Relaxed structures from a DFT study of B on Si's site next to P on Si's site in SiO2 (P3221)

They can include metastable forms, forms that only their symmetry keeps from distorting, and reference structures, such as a clean host or a free molecule. Many lattices were held, and may come from another functional. Learned potentials proposed many of the starting structures, and made any amorphous part.

A supercell with the defect (1 B, 48 O, 1 P and 22 Si atoms), relaxed in r2SCAN:
72
Lattice="0 -8.5203 -5.416 0 8.5203 -5.416 9.8384 0 -5.416" pbc="T T T"
O 8.229 0.624 -13.766
O 6.298 -1.1 -13.292
O 8.905 3.09 -13.26
Si 9.687 -4.253 -12.654
Si 7.256 0.008 -12.625
P 9.671 4.298 -12.636
O 8.77 5.342 -12.155
O 8.749 -3.123 -11.991
O 6.326 1.166 -12.006
O 3.32 -0.572 -11.527
O 8.173 -0.623 -11.451
O 5.667 3.62 -11.423
Si 3.747 -1.972 -10.84
Si 8.651 -2.027 -10.811
Si 6.218 2.238 -10.803
B 8.629 6.912 -10.476
O 2.783 2.51 -10.198
O 7.684 -5.986 -10.117
O 5.132 -1.739 -10.051
O 7.662 2.452 -10.127
O 2.601 -2.455 -9.811
O 7.607 -2.535 -9.701
O 5.215 1.693 -9.663
O 0.33 1.753 -9.725
O 7.743 6.19 -9.702
Si 1.178 -2.21 -9.087
Si 6.269 6.32 -9.069
Si 8.74 -6.539 -9.038
Si 6.201 -2.275 -8.961
Si 3.773 2.008 -9.021
Si 8.68 1.964 -8.972
O 0.723 -3.62 -8.437
O 3.222 0.649 -8.351
O 5.795 4.915 -8.419
O 5.695 -3.68 -8.35
O 8.239 0.563 -8.304
O 1.338 -1.129 -7.885
O 3.891 3.165 -7.898
O 3.809 -5.424 -7.847
O 6.356 -1.185 -7.782
O 8.751 3.089 -7.816
Si 4.851 4.297 -7.257
Si 4.752 -4.286 -7.189
Si 2.271 0 -7.221
Si 7.308 -0.061 -7.121
O 1.407 -7.362 -6.625
O 3.816 -3.127 -6.572
O 1.336 1.16 -6.585
O 3.923 5.436 -6.587
O 6.367 1.123 -6.538
O 0.825 -4.853 -6.09
O 0.75 3.677 -6.108
O 5.78 3.651 -6.103
O 3.176 -0.636 -6.041
O 8.207 -0.624 -5.919
Si 1.342 -6.246 -5.461
Si 3.74 -2.01 -5.407
Si 1.279 2.279 -5.427
Si 6.255 2.274 -5.415
O 5.195 -1.738 -4.771
O 2.734 2.562 -4.797
O 0.254 -1.832 -4.695
O 0.128 6.876 -4.749
O 0.291 1.795 -4.254
O 5.198 1.807 -4.285
O 2.743 -2.546 -4.246
Si 1.304 -2.3 -3.57
Si 3.739 2.024 -3.64
O 3.205 0.615 -3.058
O 0.841 -3.745 -2.918
O 1.405 -1.191 -2.411
Si 2.335 0 -1.839

A supercell with the defect (1 B, 48 O, 1 P and 22 Si atoms), relaxed in HSE06:
72
Lattice="0 -8.5203 -5.416 0 8.5203 -5.416 9.8384 0 -5.416" pbc="T T T"
O 8.24 0.648 -13.747
O 6.319 -1.089 -13.313
O 8.903 3.118 -13.273
Si 9.694 -4.253 -12.654
Si 7.267 0.008 -12.626
P 9.68 4.302 -12.627
O 8.789 5.341 -12.121
O 8.755 -3.138 -11.976
O 6.333 1.15 -11.992
O 3.321 -0.587 -11.536
O 8.18 -0.639 -11.464
O 5.673 3.605 -11.436
Si 3.741 -1.98 -10.84
Si 8.644 -2.036 -10.81
Si 6.216 2.23 -10.803
B 8.626 6.887 -10.5
O 2.772 2.511 -10.184
O 7.67 -5.986 -10.104
O 7.65 2.454 -10.117
O 5.111 -1.738 -10.035
O 2.584 -2.464 -9.831
O 7.586 -2.531 -9.712
O 5.204 1.695 -9.673
O 0.317 1.769 -9.731
O 7.73 6.18 -9.728
Si 1.174 -2.206 -9.094
Si 6.272 6.322 -9.075
Si 8.737 -6.523 -9.035
Si 6.192 -2.267 -8.96
Si 3.773 2.016 -9.019
Si 8.676 1.969 -8.974
O 0.723 -3.605 -8.428
O 5.807 4.926 -8.408
O 5.697 -3.667 -8.338
O 8.236 0.576 -8.298
O 3.233 0.665 -8.337
O 3.816 -5.414 -7.857
O 1.355 -1.119 -7.906
O 3.904 3.177 -7.908
O 6.358 -1.174 -7.792
O 8.762 3.096 -7.826
Si 4.865 4.298 -7.257
Si 4.757 -4.288 -7.189
Si 2.283 -0.003 -7.223
Si 7.312 -0.062 -7.123
O 1.417 -7.37 -6.609
O 3.821 -3.142 -6.557
O 1.347 1.144 -6.573
O 3.941 5.427 -6.578
O 6.375 1.11 -6.522
O 0.835 -4.862 -6.104
O 3.183 -0.652 -6.055
O 5.79 3.637 -6.115
O 0.756 3.657 -6.119
O 8.215 -0.645 -5.939
Si 1.34 -6.247 -5.458
Si 3.736 -2.018 -5.405
Si 1.276 2.266 -5.426
Si 6.252 2.268 -5.413
O 5.181 -1.744 -4.76
O 2.72 2.559 -4.785
O 0.235 -1.837 -4.68
O 0.114 6.872 -4.743
O 2.727 -2.541 -4.254
O 0.275 1.79 -4.267
O 5.184 1.81 -4.296
Si 1.298 -2.291 -3.568
Si 3.736 2.029 -3.639
O 3.211 0.627 -3.044
O 0.846 -3.726 -2.899
O 1.408 -1.176 -2.422
Si 2.34 0.002 -1.836

A supercell with the defect (1 B, 48 O, 1 P and 22 Si atoms), relaxed in PBEsol:
72
Lattice="0 -8.5203 -5.416 0 8.5203 -5.416 9.8384 0 -5.416" pbc="T T T"
O 8.281 0.716 -13.682
O 6.406 -1.127 -13.379
O 8.806 3.246 -13.201
Si 9.676 -4.251 -12.65
Si 7.267 0.005 -12.628
P 9.671 4.364 -12.548
O 8.71 -3.117 -12.01
O 6.265 1.12 -12.009
O 8.782 5.432 -11.985
O 3.288 -0.565 -11.502
O 8.155 -0.613 -11.414
O 5.689 3.618 -11.437
Si 3.752 -1.976 -10.844
Si 8.648 -2.031 -10.809
Si 6.224 2.22 -10.813
B 8.681 6.567 -10.766
O 7.7 2.438 -10.178
O 2.826 2.548 -10.21
O 7.704 -5.923 -10.089
O 5.191 -1.737 -10.139
O 7.76 5.991 -9.828
O 2.673 -2.476 -9.745
O 7.653 -2.55 -9.641
O 5.249 1.697 -9.629
O 0.374 1.874 -9.603
Si 1.185 -2.243 -9.118
Si 6.335 6.265 -9.145
Si 8.746 -6.444 -8.974
Si 6.198 -2.264 -8.98
Si 8.685 1.949 -8.98
Si 3.786 2.006 -9.012
O 0.756 -3.653 -8.422
O 5.675 -3.67 -8.363
O 3.218 0.628 -8.378
O 5.784 4.894 -8.444
O 8.234 0.537 -8.335
O 1.281 -1.114 -7.933
O 3.871 3.145 -7.861
O 3.785 -5.419 -7.838
O 6.288 -1.153 -7.81
O 8.741 3.075 -7.81
Si 4.849 4.298 -7.26
Si 4.741 -4.282 -7.185
Si 2.241 -0.009 -7.25
Si 7.323 -0.097 -7.127
O 1.366 -7.334 -6.569
O 3.783 -3.143 -6.55
O 1.316 1.182 -6.617
O 3.891 5.436 -6.61
O 6.426 1.114 -6.501
O 5.787 3.661 -6.094
O 0.807 -4.808 -6.047
O 8.231 -0.765 -5.997
O 3.133 -0.642 -6.045
O 0.742 3.703 -6.049
Si 1.347 -6.195 -5.414
Si 3.741 -2.003 -5.396
Si 1.294 2.266 -5.418
Si 6.279 2.283 -5.398
O 0.173 6.72 -4.859
O 5.218 -1.728 -4.803
O 2.765 2.563 -4.823
O 0.282 -1.83 -4.737
O 5.224 1.799 -4.258
O 2.764 -2.525 -4.191
O 0.322 1.773 -4.23
Si 1.305 -2.242 -3.562
Si 3.75 2.025 -3.634
O 3.188 0.626 -3.038
O 0.802 -3.657 -2.841
O 1.339 -1.123 -2.406
Si 2.304 0.037 -1.806

A supercell with the defect (1 B, 48 O, 1 P and 22 Si atoms), relaxed in RPBE:
72
Lattice="0 -8.5203 -5.416 0 8.5203 -5.416 9.8384 0 -5.416" pbc="T T T"
O 8.219 0.595 -13.787
O 6.274 -1.13 -13.268
O 8.857 3.072 -13.208
Si 9.671 -4.251 -12.653
Si 7.232 0.009 -12.623
P 9.643 4.31 -12.622
O 8.73 5.372 -12.151
O 8.718 -3.09 -12.03
O 6.282 1.189 -12.038
O 3.303 -0.533 -11.492
O 8.156 -0.58 -11.413
O 5.67 3.666 -11.402
Si 3.759 -1.958 -10.842
Si 8.659 -2.008 -10.815
Si 6.228 2.258 -10.808
B 8.652 6.892 -10.493
O 2.818 2.525 -10.227
O 7.705 2.474 -10.169
O 7.718 -5.959 -10.139
O 5.184 -1.715 -10.1
O 2.653 -2.478 -9.767
O 7.655 -2.557 -9.666
O 0.366 1.747 -9.678
O 7.78 6.158 -9.69
O 5.257 1.688 -9.632
Si 1.195 -2.23 -9.084
Si 6.284 6.299 -9.074
Si 8.744 -6.543 -9.028
Si 6.214 -2.285 -8.968
Si 3.783 1.994 -9.021
Si 8.689 1.954 -8.978
O 0.731 -3.665 -8.461
O 5.683 -3.711 -8.39
O 3.226 0.604 -8.385
O 5.797 4.869 -8.447
O 8.236 0.528 -8.336
O 1.309 -1.154 -7.853
O 3.855 3.14 -7.864
O 3.779 -5.444 -7.82
O 6.322 -1.203 -7.758
O 8.72 3.072 -7.792
Si 4.834 4.295 -7.257
Si 4.736 -4.281 -7.195
Si 2.26 -0.001 -7.222
Si 7.298 -0.064 -7.123
O 1.363 -7.338 -6.645
O 3.781 -3.102 -6.606
O 6.345 1.141 -6.563
O 1.313 1.186 -6.619
O 3.89 5.461 -6.625
O 0.81 -4.814 -6.051
O 0.752 3.723 -6.074
O 5.767 3.686 -6.067
O 3.175 -0.596 -6.01
O 8.211 -0.607 -5.904
Si 1.344 -6.23 -5.452
Si 3.746 -1.997 -5.407
Si 1.292 2.293 -5.429
Si 6.262 2.284 -5.41
O 5.228 -1.726 -4.801
O 2.774 2.579 -4.828
O 0.169 6.874 -4.783
O 0.295 -1.8 -4.738
O 2.774 -2.563 -4.215
O 0.331 1.778 -4.227
O 5.235 1.778 -4.248
Si 1.307 -2.303 -3.573
Si 3.748 2.009 -3.638
O 3.195 0.582 -3.078
O 0.814 -3.767 -2.946
O 1.365 -1.206 -2.38
Si 2.309 0.004 -1.833
